Relaxed crystal structures

RbZn4As3 (P63/mmc), relaxed in r2SCAN+rVV10:
{"group": "P6_3/mmc", "cell": {"a": 4.133, "c": 24.204}, "sites": [["Rb", "2a", 0, 0, 0], ["Zn", "4f", "1/3", "2/3", 0.2004], ["Zn", "4f", "2/3", "1/3", 0.1258], ["As", "2d", "2/3", "1/3", 0.25], ["As", "4f", "1/3", "2/3", 0.1016]]}

RbZn4As3 (P-6m2), relaxed in r2SCAN+rVV10:
{"group": "P-6m2", "cell": {"a": 4.131, "c": 12.106}, "sites": [["Rb", "1a", 0, 0, 0], ["Zn", "2h", "1/3", "2/3", 0.4007], ["Zn", "2i", "2/3", "1/3", 0.2521], ["As", "1f", "2/3", "1/3", 0.5], ["As", "2h", "1/3", "2/3", 0.2033]]}
